Relaxed surfaces of NiTiO3 (R-3)

Miller indices refer to the conventional cell with roughly a = 5.0 Å, c = 13.8 Å. A slab's termination, or an adsorbate's site, needn't be the most stable one. Unless it was free, the lattice is the bulk crystal's, which may come from another functional.

A (0001) slab with OH added as an adsorbate (HNi4O13Ti4, net moment 1 μB), relaxed in r2SCAN with the first 11 atoms held:
22
Lattice="5.0234 0 0 -2.5117 4.3504 0 0 0 23.41" pbc="T T F"
Ni 0 2.9 6.625
O 3.451 0.073 7.082
O 0.85 1.325 7.082
O 3.235 2.952 7.082
Ti 2.512 1.45 7.895
Ti 0 0 8.414
O 1.675 0.133 9.271
O 4.071 1.384 9.271
O 1.789 2.833 9.271
Ni 0 2.9 10.237
Ni 2.512 1.45 10.673
O 0.708 1.515 11.62
O -1.545 2.973 11.622
O 0.837 4.214 11.639
Ti -2.503 4.345 12.47
Ti 0.01 2.905 13.023
O -0.765 1.408 13.797
O 1.721 2.901 13.756
O -0.935 4.32 13.785
Ni 2.533 1.397 14.518
H 4.007 0.283 15.852
O 3.058 0.458 15.911
